Relaxed structures: amorphous C90B5N5 at 3.338 g/cm³

A learned potential made each cell by melting and quenching, and DFT then relaxed it at 0 K.

A cell of the glass, at a fixed density (5 B, 90 C and 5 N atoms), relaxed in r2SCAN+rVV10:
100
Lattice="8.4319 0 0 0 8.4319 0 0 0 8.4319" pbc="T T T"
C 7.013 2.34 0.176
C 4.57 2.796 0.17
C 3.404 5.301 0.243
N 2.707 7.662 0.329
C 7.185 3.852 0.608
N 6.556 6.319 0.555
B 5.42 7.469 0.623
C 2.758 2.091 0.757
C 5.728 0.713 0.922
C 0.839 2.764 0.895
C 2.087 3.496 0.895
C 5.973 4.737 0.912
C 7.999 8.393 0.944
C 0.502 6.096 1.249
C 7.145 1.189 1.277
C 7.546 6.948 1.41
B 1.647 7.251 1.364
C 1.502 1.56 1.532
C 3.955 2.246 1.588
C 0.863 0.15 1.698
C 8.21 3.689 1.693
C 3.244 5.482 1.844
C 4.899 1.215 2.071
C 5.089 7.147 2.143
C 2.548 4.135 2.193
C 0.342 4.984 2.329
C 5.597 4.761 2.368
C 4.48 5.72 2.551
C 2.564 6.782 2.59
C 3.238 2.927 2.749
C 6.563 7.076 2.658
C 7.218 1.729 2.798
C 4.479 8.342 2.81
C 1.99 1.979 2.947
C 3.086 8.082 2.878
C 7.997 2.979 3.033
C 5.739 2.055 3.131
C 0.647 0.003 3.229
C 1.475 4.374 3.184
C 6.489 5.717 3.177
C 5.359 3.524 3.426
C 7.811 5.275 3.482
C 2.044 0.588 3.571
C 1.008 2.925 3.6
C 7.788 0.71 3.764
C 0.807 7.13 3.93
C 6.723 8.027 3.897
C 3.909 3.31 4.005
N 4.292 5.651 4.024
C 2.145 6.582 4.09
C 5.22 0.07 4.214
C 7.538 3.998 4.186
C 5.26 1.488 4.423
C 1.971 5.137 4.44
C 5.653 5.573 4.438
C 6.12 4.128 4.64
C 8.288 6.257 4.579
C 3.453 4.621 4.717
C 4.034 2.18 4.978
C 2.167 0.347 5.067
C 0.733 2.718 5.109
C 7.126 7.217 5.1
C 8.248 1.391 5.16
C 2.925 7.406 5.287
C 4.618 7.717 5.356
C 8.381 3.933 5.455
C 0.747 5.303 5.487
C 5.768 6.598 5.505
C 2.872 1.485 5.72
C 0.729 0.375 5.805
B 5.367 2.255 5.815
N 1.807 2.573 6.14
C 6.005 3.674 6.091
C 7.877 7.996 6.137
N 3.667 4.537 6.167
C 7.226 1.071 6.433
C 4.697 0.025 6.733
C 7.503 3.637 6.653
C 2.401 6.988 6.74
C 5.732 1.155 6.837
C 5.017 4.652 6.847
C 1.032 6.148 6.859
C 5.627 6.072 6.869
C 3.405 0.907 7.025
B 2.74 3.567 6.956
C 8.207 7.025 7.198
C 7.789 2.236 7.298
C 1.029 0.62 7.371
C 2.343 8.361 7.538
C 0.775 2.084 7.633
B 7.05 5.994 7.62
C 4.771 7.174 7.644
C 3.381 2.242 7.826
C 7.829 4.587 7.817
C 3.395 6.638 7.926
C 0.046 8.186 8.026
C 0.849 5.223 8.105
C 2.175 4.447 8.227
C 5.67 1.795 8.257
C 4.76 4.367 8.387

A cell of the glass, at a fixed density (5 B, 90 C and 5 N atoms), relaxed in r2SCAN+rVV10:
100
Lattice="8.4319 0 0 0 8.4319 0 0 0 8.4319" pbc="T T T"
C 1.871 2.432 0.01
C 1.558 6.344 0.001
C 3.715 7.175 0.08
C 6.946 0.29 0.216
C 6.01 2.602 0.214
N 7.961 4.665 0.25
C 4.611 8.401 0.25
C 2.721 1.378 0.409
C 8.362 8.181 0.444
C 5.316 5.43 0.644
C 0.516 2.423 0.808
B 7.633 5.954 0.836
C 6.211 6.618 0.87
C 6.318 1.26 1.181
C 5.743 3.796 1.192
B 8.415 3.747 1.382
C 3.249 4.307 1.427
C 4.975 0.725 1.492
C 1.988 6.349 1.502
C 3.446 6.707 1.452
C 4.22 5.489 1.559
C 2.786 1.301 1.879
C 0.255 8.379 1.861
C 4.339 3.385 1.986
C 0.42 1.522 2.095
C 4.159 1.85 2.134
C 6.991 3.923 2.159
C 2.173 5.025 2.273
C 6.194 7.216 2.268
C 7.363 5.357 2.436
C 1.374 7.485 2.397
C 0.968 4.286 2.625
C 5.07 8.159 2.566
C 3.764 7.52 2.708
C 7.427 8.017 2.681
C 6.79 0.928 2.753
C 1.686 1.884 2.776
C 2.577 8.399 2.768
N 4.878 5.479 3.061
C 7.743 1.838 3.216
C 6.245 6.054 3.175
C 0.125 5.335 3.301
C 4.565 4.037 3.433
C 6.944 3.155 3.5
N 5.597 0.586 3.646
C 1.449 3.168 3.551
C 0.717 6.729 3.582
B 4.625 1.815 3.656
C 3.892 6.454 3.701
B 2.665 5.488 3.757
C 2.18 0.938 3.863
N 7.908 7.438 3.977
C 5.5 3.062 4.056
C 8.343 1.474 4.547
C 3.231 1.803 4.513
C 3.48 4.362 4.47
C 7.005 6.354 4.584
C 0.497 2.929 4.744
C 2.577 3.215 4.662
C 8.01 5.155 4.72
C 1.632 6.34 4.727
C 1.135 0.744 4.817
C 7.674 3.655 4.775
B 5.958 0.28 5.074
C 4.004 6.753 5.173
C 2.574 7.167 5.426
C 4.219 5.208 5.54
C 7.281 1.081 5.563
C 5.546 3.17 5.588
C 0.62 5.731 5.736
C 3.732 1.528 5.783
C 1.453 3.265 5.893
C 6.87 2.613 5.997
C 5.508 4.581 6.036
C 4.865 7.841 5.961
C 1.254 0.643 6.282
C 6.839 6.474 6.317
C 4.489 2.539 6.385
C 8.252 0.147 6.535
C 1.3 4.672 6.52
C 3.682 0.392 6.597
C 2.391 8.054 6.595
C 6.707 5.093 6.652
C 8.201 6.963 6.71
C 1.258 2.17 6.992
C 4.323 4.841 6.957
C 5.618 7.059 7.018
C 7.139 2.881 7.48
C 3.84 3.573 7.518
C 7.342 4.316 7.583
C 8.041 0.721 7.843
C 4.725 2.362 7.832
C 1.809 4.952 7.758
C 4.663 6.019 7.789
C 8.358 2.117 7.87
N 2.43 7.423 7.939
C 3.918 1.041 7.983
C 0.14 6.848 8.289
C 5.921 7.756 8.297
C 2.662 3.872 8.405

A cell of the glass, at a fixed density (5 B, 90 C and 5 N atoms), relaxed in r2SCAN+rVV10:
100
Lattice="8.4319 0 0 0 8.4319 0 0 0 8.4319" pbc="T T T"
C 8.001 6.127 0.095
C 6.195 2.234 0.181
C 7.581 4.614 0.378
C 1.235 1.707 0.497
C 2.487 4.767 0.539
C 3.915 7.819 0.576
C 2.669 1.678 0.704
C 5.356 3.449 0.662
C 1.947 6.269 0.781
C 7.408 1.557 0.928
C 5.111 0.153 1.058
C 0.35 3.857 1.091
C 0.47 6.613 1.179
C 6.312 4.429 1.306
C 6.347 7.758 1.301
C 0.384 8.116 1.289
C 0.257 2.325 1.388
N 5.38 5.664 1.398
C 3.104 6.904 1.506
C 7.419 0.242 1.784
C 4.253 3.246 1.823
C 3.229 4.353 1.797
C 3.467 1.935 1.936
C 4.055 5.567 1.967
C 4.581 0.913 2.234
C 6.002 6.672 2.272
B 0.758 4.573 2.502
C 0.17 6.095 2.524
C 1.214 8.395 2.517
C 2.669 7.727 2.695
B 0.963 1.614 2.783
N 5.551 1.774 2.883
B 6.921 4.401 2.896
C 2.284 4.293 3.016
C 7.132 5.941 2.97
C 2.526 1.845 3.221
C 3.964 8.362 3.223
C 7.25 0.285 3.323
C 4.993 3.061 3.251
C 4.055 5.917 3.339
C 0.713 7.228 3.386
C 4.908 7.084 3.458
C 8.342 3.778 3.73
C 6.315 1.095 3.819
N 0.108 2.38 3.871
N 6.003 3.854 3.912
C 2.722 5.428 3.876
C 2.1 6.842 3.88
C 2.607 3.055 3.976
C 7.923 7.691 4.187
C 3.435 0.821 4.324
C 4.028 3.099 4.394
C 7.065 6.467 4.353
C 0.255 4.605 4.809
B 5.648 6.905 4.903
C 0.65 1.952 5.03
C 4.321 1.786 5.072
C 5.796 1.237 5.222
C 2.609 7.18 5.194
C 6.393 3.616 5.288
C 2.707 4.932 5.326
C 1.741 2.845 5.416
C 4.06 4.21 5.431
C 7.792 5.665 5.361
C 0.042 7.947 5.506
C 3.04 0.011 5.564
C 0.714 0.728 5.659
C 1.347 4.245 5.746
C 4.776 5.666 5.672
C 6.471 2.406 5.947
C 3.254 6.12 5.904
C 5.714 8.271 5.936
C 0.136 6.688 6.111
C 6.867 4.723 6.27
C 1.942 0.667 6.415
C 3.875 2.097 6.531
C 2.367 2.133 6.615
C 4.345 3.439 6.647
C 4.355 8.264 6.582
C 5.609 5.33 6.935
C 0.768 4.515 7.156
C 7.158 2.482 7.327
C 0.622 6.08 7.33
C 3.227 6.223 7.335
B 6.596 0.057 7.43
C 7.695 4.001 7.363
C 4.216 0.997 7.458
C 4.313 7.155 7.723
C 1.873 8.321 7.702
C 4.75 4.234 7.783
C 1.911 6.76 7.803
C 7.787 1.025 7.902
C 5.615 6.443 7.885
C 1.991 2.587 8.037
N 3.484 4.963 7.973
C 5.457 0.979 8.267
C 0.701 0.463 8.429
C 3.109 0.495 8.391
C 1.44 3.935 8.403
C 6.763 7.106 8.387

A cell of the glass, at a fixed density (5 B, 90 C and 5 N atoms), relaxed in r2SCAN+rVV10:
100
Lattice="8.4319 0 0 0 8.4319 0 0 0 8.4319" pbc="T T T"
C 7.188 0.427 0.004
C 5.696 2.518 0.063
C 7.774 6.005 0.241
N 2.869 4.505 0.304
C 0.583 5.15 0.264
N 2.104 7.144 0.333
C 3.443 7.469 0.286
C 4.187 4.285 0.383
C 6.492 5.006 0.499
C 8.101 2.983 0.637
C 2.24 3.181 0.66
C 6.404 1.451 0.782
B 1.913 5.78 0.758
C 1.376 8.348 0.795
C 3.346 2.129 0.856
C 4.59 3.02 1.001
C 8.306 8.295 1.042
C 5.607 7.568 1.065
C 4.249 7.11 1.267
C 0.275 4.086 1.415
C 7.916 6.9 1.507
C 7.433 2.105 1.64
C 5.684 0.573 1.707
C 1.488 3.328 1.909
C 6.404 5.295 2.011
C 6.52 6.783 1.972
C 1.974 0.196 2.215
C 8.08 0.851 2.17
C 3.059 1.33 2.156
C 7.862 4.785 2.546
B 5.132 3.306 2.639
C 1.764 6.02 2.602
C 4.517 0.827 2.667
C 1.782 2.24 2.725
C 0.251 6.108 2.741
C 3.874 6.933 2.724
C 6.763 0.406 2.787
C 6.703 2.716 2.894
C 2.435 7.346 2.943
C 0.907 1.058 3.008
C 5.325 4.816 3.012
C 2.625 5.018 3.116
C 6.291 7.505 3.223
C 3.988 5.587 3.399
C 4.769 7.881 3.38
C 7.376 3.835 3.701
C 6.49 1.458 3.754
B 2.075 3.738 3.779
C 5.023 1.409 3.985
C 4.502 2.787 4.113
C 0.017 6.627 4.191
C 6.136 4.575 4.291
C 7.004 6.966 4.407
C 2.269 7.612 4.431
B 0.504 0.878 4.554
C 4.602 0.11 4.712
C 3.111 2.866 4.653
N 8.338 3.331 4.712
N 0.848 7.8 4.722
C 7.35 0.991 4.888
C 0.987 4.249 4.918
C 3.194 0.243 5.097
C 5.295 3.612 5.106
C 3.884 5.813 5.052
C 6.395 5.79 5.119
C 0.355 5.575 5.306
C 2.823 1.619 5.419
C 6.879 8.056 5.391
C 2.672 6.643 5.586
C 1.408 1.447 5.831
C 5.149 6.388 5.77
C 5.429 7.952 5.814
C 4.166 4.551 5.906
C 7.195 1.792 6.099
C 8.049 2.963 6.117
C 3.134 3.53 6.075
C 5.986 2.806 6.189
C 7.32 5.424 6.25
C 1.322 6.226 6.246
C 0.729 7.603 6.23
C 1.69 3.879 6.295
C 2.933 8.011 6.411
C 7.773 7.864 6.568
C 0.948 2.654 6.67
C 1.58 0.243 6.754
C 3.582 2.145 6.775
C 7.067 3.891 6.805
C 4.822 5.443 6.899
C 5.104 2.01 7.106
C 5.196 0.158 7.176
N 7.658 0.79 7.155
B 1.297 5.036 7.272
C 7.233 6.724 7.422
C 3.786 8.372 7.603
C 3.124 1.33 8.01
C 1.649 0.943 8.135
C 6.151 7.798 8.123
C 1.008 2.4 8.204
C 5.134 5.149 8.209
C 6.875 3.609 8.31

A cell of the glass, at a fixed density (5 B, 90 C and 5 N atoms), relaxed in r2SCAN+rVV10:
100
Lattice="8.4319 0 0 0 8.4319 0 0 0 8.4319" pbc="T T T"
C 4.486 6.765 0.096
C 0.756 0.273 0.37
C 2.03 6.691 0.355
C 5.528 5.668 0.475
C 7.911 6.552 0.623
C 4.661 0.846 0.823
N 7.108 1.384 0.767
C 3.536 1.906 1.013
C 0.428 3.147 1.136
C 4.124 7.873 1.11
C 7.984 0.362 1.201
N 7.177 7.648 1.194
C 5.594 2.977 1.286
C 2.602 7.658 1.32
C 5.934 1.544 1.543
C 3.316 4.23 1.456
C 1.645 0.323 1.581
C 4.154 3.023 1.773
C 8.093 5.596 1.788
C 2.154 6.315 1.787
C 2.355 1.56 1.877
C 7.923 4.069 1.925
C 1.297 2.594 2.048
C 5.713 5.348 1.957
C 6.329 3.903 2.162
C 3.244 5.432 2.245
C 6.678 7.354 2.386
C 0.373 0.217 2.532
C 0.864 6.056 2.516
C 6.865 5.97 2.622
B 4.451 7.632 2.613
C 4.498 5.996 2.737
C 6.312 1.239 2.937
B 2.48 4.314 2.97
C 4.07 2.507 3.231
C 0.473 7.294 3.248
C 5.931 8.226 3.175
C 2.94 1.332 3.286
C 8.041 1.302 3.334
C 0.661 2.463 3.399
C 0.04 3.846 3.46
C 1.131 4.898 3.498
N 3.363 8.38 3.476
N 6.172 3.509 3.571
C 5.51 2.241 3.76
N 3.356 3.598 3.983
C 4.612 5.739 4.137
B 7.008 5.664 4.206
C 1.816 1.783 4.382
C 7.297 4.063 4.408
C 8.01 6.873 4.355
C 4.138 4.583 4.649
C 1.075 6.97 4.579
C 5.934 7.855 4.624
C 7.921 0.889 4.716
C 1.43 5.597 4.71
B 3.659 8.152 4.828
C 5.654 6.397 4.863
C 7.356 7.981 5.03
C 5.468 1.781 5.181
B 2.738 2.822 5.215
C 0.929 0.848 5.331
C 4.987 0.349 5.363
C 6.978 1.799 5.606
C 1.334 7.814 5.715
C 7.466 3.246 5.836
C 4.606 4.073 5.802
C 4.445 2.648 5.97
C 1.684 5.156 6.075
C 2.767 7.494 6.055
C 1.874 3.65 6.285
C 5.555 6.215 6.303
C 7.502 7.87 6.522
C 0.484 1.498 6.615
C 0.466 2.993 6.581
C 2.789 6.083 6.613
C 5.397 4.818 6.697
C 0.319 5.647 6.701
C 4.718 0.127 6.834
C 7.489 1.004 6.807
C 0.403 7.179 6.833
C 3.244 0.137 6.936
C 6.736 3.973 6.98
C 6.503 6.991 7.145
C 7.67 5.032 7.345
C 5.092 7.249 7.27
C 4.66 2.386 7.443
C 2.603 1.128 7.517
C 2.404 3.479 7.748
C 5.24 1.078 7.826
C 1.201 1.333 7.862
C 6.699 1.219 7.95
C 3.296 2.294 8.019
C 3.093 6.006 8.049
C 4.877 4.585 8.102
C 0.947 2.932 8.182
C 5.582 3.333 8.203
C 6.92 6.013 8.153
C 0.718 7.246 8.32
C 3.296 4.549 8.413

A cell of the glass, at a fixed density (5 B, 90 C and 5 N atoms), relaxed in r2SCAN+rVV10:
100
Lattice="8.4319 0 0 0 8.4319 0 0 0 8.4319" pbc="T T T"
B 7.769 4.874 0.039
C 0.462 1.358 0.069
C 6.201 5.401 0.056
C 6.478 2.97 0.175
C 0.057 7.448 0.291
C 6.53 0.487 0.449
C 1.935 3.338 0.364
C 3.35 5.322 0.361
C 4.527 1.797 0.485
C 4.119 4.057 0.501
C 1.525 7.476 0.541
N 1.8 0.538 0.612
C 5.593 4.132 0.723
C 7.977 0.414 0.799
N 5.922 1.78 0.833
C 0.652 2.624 0.835
C 7.838 3.464 0.844
C 4.28 7.666 0.78
C 7.921 6.315 1.088
C 6.39 6.374 1.186
C 5.801 7.783 1.232
C 3.09 3.478 1.469
C 3.556 2.108 1.669
C 2.909 5.734 1.778
C 1.982 6.926 1.812
C 2.279 1.22 1.906
C 3.395 7.194 2.033
C 8.282 0.742 2.229
C 0.946 1.874 2.19
C 7.409 3.648 2.191
C 6.046 4.175 2.238
C 5.986 5.644 2.501
C 8.33 6.321 2.495
C 2.839 4.462 2.567
C 6.099 8.113 2.692
N 4.235 1.562 2.79
C 1.007 6.973 2.9
C 7.267 0.342 3.128
C 3.091 0.804 3.208
C 8.027 3.32 3.335
C 0.867 2.698 3.4
B 7.187 6.049 3.401
C 3.534 7.815 3.41
C 5.214 1.972 3.546
C 5.462 3.424 3.47
C 5.049 6.133 3.484
B 4.021 4.079 3.645
C 5.048 7.601 3.648
C 1.821 3.926 3.716
C 2.637 1.724 4.349
N 4.362 5.392 4.289
C 2.98 3.226 4.385
C 1.232 7.27 4.363
C 7.569 0.251 4.641
C 1.143 1.691 4.594
C 7.604 3.605 4.614
C 6.272 3.651 4.743
C 2.752 7.301 4.671
C 0.602 0.187 4.914
C 5.533 1.252 4.895
C 1.213 4.75 4.947
C 7.285 6.157 4.92
C 5.396 8.063 4.987
C 0.458 6.113 5.12
N 6.947 1.4 5.262
C 6.799 7.551 5.326
B 3.513 5.975 5.39
C 3.192 1.344 5.617
C 0.212 3.794 5.7
C 3.1 8.284 5.78
C 3.093 3.603 5.851
C 2.433 4.957 5.887
C 4.59 1.722 5.992
C 0.927 2.41 5.991
C 4.481 7.864 6.146
C 5.875 3.741 6.153
C 6.689 5.236 6.163
C 2.347 2.466 6.407
C 0.726 0.048 6.485
C 4.48 3.2 6.467
C 0.436 6.04 6.634
C 7.165 1.533 6.691
C 8.01 4.802 6.814
C 4.488 6.491 6.751
C 6.882 7.493 6.844
C 2.193 8.247 6.93
C 0.246 1.403 6.963
B 4.921 0.548 7.065
C 6.616 2.835 7.134
C 5.956 6.127 7.108
C 1.761 5.688 7.173
C 8.322 7.337 7.19
C 6.406 0.371 7.402
C 2.662 2.389 7.804
C 2.332 7.009 7.753
C 4.066 2.93 7.931
C 2.694 0.834 7.998
C 3.756 6.602 8.103
C 2.04 4.773 8.273
C 4.072 0.519 8.382
